Relaxed point defects in LaZnPO (P4/nmm)

Each is one defect in a periodic cell, named by the atoms that it adds and removes. Nearby atoms may have rearranged, and its site needn't be the most stable one. Unless it was free, the lattice is the bulk crystal's, which may come from another functional.

One interstitial H atom (HLa16O16P16Zn16, charge +1), loosely relaxed in r2SCAN:
65
Lattice="-8.0585 -8.0585 0 8.0585 -8.0585 0 0 -8.0585 8.9373" pbc="T T T"
O -1.001 -15.112 0.021
O 1.01 -13.101 0.018
O 3.023 -11.081 0.017
O -7.051 -9.062 0.018
O 1.009 -9.063 0.017
O 5.036 -9.064 0.016
O -5.039 -7.052 0.019
O -1.002 -7.052 0.021
O 3.02 -7.052 0.02
O -3.023 -5.04 0.016
O 1.006 -5.042 0.019
O -1.003 -3.023 0.02
La -3.023 -11.081 1.232
La 0.994 -11.082 1.238
La -3.023 -7.066 1.242
La 5.036 -7.038 1.241
La 1.019 -3.023 1.241
La 1.007 -15.111 1.274
La 5.035 -11.081 1.261
La 1.007 -7.054 1.273
P -1.005 -17.125 3.043
P -5.032 -13.096 3.03
P -1.009 -13.095 3.029
P 3.022 -13.098 3.044
P -5.033 -9.066 3.03
P -1.008 -9.067 3.031
P 3.023 -9.068 3.049
P -1.004 -5.04 3.04
Zn -0.873 -19.143 4.431
Zn -3.016 -16.983 4.418
Zn 5.042 -13.232 4.417
Zn 2.886 -11.085 4.436
Zn 1.026 -17.111 4.472
Zn -5.05 -15.091 4.497
Zn -0.994 -15.09 4.495
Zn 3.007 -15.127 4.496
Zn -7.032 -13.108 4.471
Zn -3.019 -13.087 4.468
Zn 0.992 -13.109 4.471
Zn -5.028 -11.08 4.479
Zn -1.018 -11.081 4.481
Zn -3.019 -9.071 4.468
Zn 0.994 -9.053 4.475
Zn -0.993 -7.069 4.496
P 5.041 -11.081 5.685
P 1.027 -19.139 5.929
P -3.019 -15.092 5.934
P 1.007 -15.11 5.931
P 5.039 -15.124 5.933
P -3.021 -11.079 5.922
P 0.989 -11.082 5.931
P 1.009 -7.051 5.931
H -3.004 -19.158 7.124
La -0.966 -21.192 7.711
La -5.069 -17.091 7.707
La -0.968 -17.088 7.708
La 3.03 -17.13 7.711
La -5.028 -13.09 7.711
La -1.009 -13.09 7.713
La 2.987 -13.131 7.709
La -1.008 -9.073 7.712
O -1.014 -19.14 8.9
O -3.022 -17.134 8.898
O 5.036 -13.087 8.898
O 3.033 -11.081 8.902

One interstitial H atom (HLa16O16P16Zn16, charge -1), loosely relaxed in r2SCAN:
65
Lattice="-8.0585 -8.0585 0 8.0585 -8.0585 0 0 -8.0585 8.9373" pbc="T T T"
O -0.996 -15.11 0.008
O 1.016 -13.098 0.012
O -7.042 -9.06 0.008
O -3.027 -9.062 0.008
O -5.03 -7.05 0.001
O -3.027 -5.037 0.011
O -1.003 -3.019 0
La -3.034 -11.097 1.242
La 1.019 -11.057 1.237
La 5.024 -11.06 1.243
La 1.008 -7.049 1.22
La 5.031 -7.049 1.231
La 1.02 -3.039 1.24
La 1.052 -15.109 1.294
La -3.063 -7.05 1.292
H 3.037 -15.113 2.718
P -1.006 -17.129 3.019
P -5.034 -13.202 3.01
P -1.007 -13.088 3.019
P 3.027 -12.715 3.042
P -5.033 -9.449 3.044
P -1.004 -9.068 3.018
P 3.026 -8.96 3.008
P -1.004 -5.033 3.015
Zn 1.064 -17.202 4.428
Zn 3.027 -15.104 4.353
Zn 1.061 -13.016 4.424
Zn 4.994 -13.019 4.423
Zn -3.069 -9.139 4.427
Zn -1.005 -19.14 4.472
Zn -3.002 -17.093 4.455
Zn -0.983 -15.108 4.457
Zn -3.005 -13.126 4.454
Zn -5.034 -11.29 4.484
Zn -1.006 -11.077 4.473
Zn 3.025 -10.872 4.482
Zn 1 -9.033 4.453
Zn -1.029 -7.052 4.457
Zn 3.025 -7.053 4.462
Zn 0.998 -5.068 4.452
P 1.068 -15.109 5.793
P 4.985 -15.108 5.796
P 0.995 -19.178 5.925
P -3.003 -15.109 5.922
P -3.003 -11.116 5.927
P 0.996 -11.04 5.925
P 5.056 -11.044 5.927
P 0.996 -7.05 5.917
La 3.029 -17.121 7.649
La 3.029 -13.096 7.649
La -0.985 -21.152 7.703
La -5.033 -17.127 7.694
La -1.013 -17.127 7.702
La -5.034 -13.089 7.698
La -1.014 -13.09 7.701
La -0.986 -9.066 7.7
O -1.003 -19.139 8.935
O 3.028 -19.116 8.908
O 1.014 -17.109 8.9
O 5.035 -17.109 8.904
O -1.018 -15.108 8.933
O 3.026 -15.108 8.901
O 1.013 -13.104 8.901
O 5.034 -13.107 8.904
O 3.026 -11.099 8.906

One interstitial H atom (HLa16O16P16Zn16, atomic moments summing to 0.5 μB), relaxed in r2SCAN:
65
Lattice="-8.0585 -8.0585 0 8.0585 -8.0585 0 0 -8.0585 8.9373" pbc="T T T"
O -5.032 -7.042 0
La 0.987 -15.087 1.219
La -3.019 -11.071 1.237
La 1.009 -11.063 1.234
La 5.034 -11.063 1.233
La -2.999 -7.028 1.217
La 1.014 -7.042 1.23
La 5.03 -7.042 1.228
La 1.005 -3.013 1.238
H -5.029 -7.665 2.759
P -1.004 -17.11 3.012
P -5.035 -13.127 3.011
P -1.01 -13.081 3.005
P 3.025 -13.047 3.021
P -5.035 -9.16 3.032
P -1.006 -9.053 3.015
P 3.025 -9.056 3.006
P -0.999 -5.022 3.007
Zn -0.997 -19.118 4.449
Zn -1.006 -15.102 4.444
Zn -3.003 -13.12 4.447
Zn 0.987 -13.044 4.439
Zn 5.065 -13.046 4.441
Zn 3.026 -11.039 4.434
Zn 3.024 -7.073 4.44
Zn -1.002 -7.045 4.444
Zn 1.031 -17.121 4.459
Zn -1.012 -11.062 4.452
Zn -3.038 -9.067 4.46
Zn 1.015 -9.057 4.456
Zn 5.039 -9.056 4.453
Zn 0.995 -5.061 4.452
Zn 3.025 -14.897 4.633
Zn -5.035 -11.284 4.557
P 1.013 -19.119 5.888
P -3.015 -15.102 5.895
P 1.006 -15.095 5.883
P 5.047 -15.099 5.884
P -3.022 -11.066 5.89
P 1.008 -11.065 5.895
P 5.046 -11.065 5.896
P 1.009 -7.044 5.896
La -1.006 -21.133 7.677
La -5.03 -17.109 7.681
La -1.002 -17.116 7.679
La 3.027 -17.117 7.675
La -5.031 -13.094 7.69
La -0.995 -13.076 7.677
La 3.027 -13.069 7.691
La -0.998 -9.057 7.682
O 1.006 -21.141 8.915
O -5.033 -19.123 8.93
O -1.001 -19.125 8.928
O 3.025 -19.13 8.926
O -7.049 -17.109 8.922
O -3.018 -17.111 8.921
O 1.012 -17.114 8.915
O 5.036 -17.115 8.914
O -0.995 -15.095 8.917
O 3.026 -15.098 8.918
O 7.049 -15.094 8.917
O -3.016 -13.081 8.914
O 1.011 -13.081 8.919
O 5.037 -13.08 8.918
O -1.004 -11.068 8.928
